Relaxed point defects in AgCu3Lu4 (Im-3m)

Each is one defect in a periodic cell, named by the atoms that it adds and removes. Nearby atoms may have rearranged, and its site needn't be the most stable one. Unless it was free, the lattice is the bulk crystal's, which may come from another functional.

One Cu vacancy (Ag6Cu17Lu24), relaxed in r2SCAN:
47
Lattice="-6.8251 0 6.8251 3.4125 -10.2376 3.4125 13.6502 -20.4753 13.6502" pbc="T T T"
Ag 3.413 -10.239 3.415
Cu 0 -3.41 3.413
Lu 1.704 -8.529 5.116
Lu 5.116 -8.53 5.121
Lu -1.703 -5.122 5.116
Lu 1.704 -5.121 5.116
Ag 6.825 -13.649 6.828
Cu 3.413 -10.255 6.825
Cu 0.007 -10.238 6.826
Cu 6.818 -10.238 6.824
Ag -0.008 -6.825 6.827
Cu -3.413 -3.418 6.825
Lu 8.528 -15.358 8.533
Lu 1.704 -11.943 8.534
Lu 5.119 -11.944 8.531
Lu -1.706 -8.529 8.532
Lu 1.709 -8.53 8.529
Lu -1.706 -5.122 8.532
Cu 3.419 -13.65 10.239
Cu 6.825 -13.633 10.238
Cu 0 -10.209 10.238
Ag 3.412 -10.239 10.235
Cu -3.411 -6.825 10.22
Lu 8.533 -18.767 11.946
Lu 11.94 -18.766 11.947
Lu 5.122 -15.358 11.942
Lu -1.704 -11.943 11.941
Lu 1.706 -11.944 11.944
Cu 13.644 -23.888 13.649
Cu 10.238 -20.477 13.65
Cu 3.413 -17.063 13.65
Cu 6.824 -17.063 13.668
Cu 3.413 -13.678 13.65
Lu 11.946 -25.596 15.359
Lu 15.353 -25.597 15.359
Lu 8.529 -22.182 15.359
Lu 11.944 -22.182 15.356
Lu 5.118 -18.766 15.356
Lu 8.535 -18.766 15.354
Lu 5.118 -15.359 15.356
Cu 13.65 -27.3 17.063
Ag 10.237 -23.887 17.06
Cu 6.825 -20.47 17.063
Ag 3.42 -17.063 17.06
Lu 5.121 -22.182 18.767
Lu 8.531 -22.182 18.769
Cu 10.238 -27.3 20.475
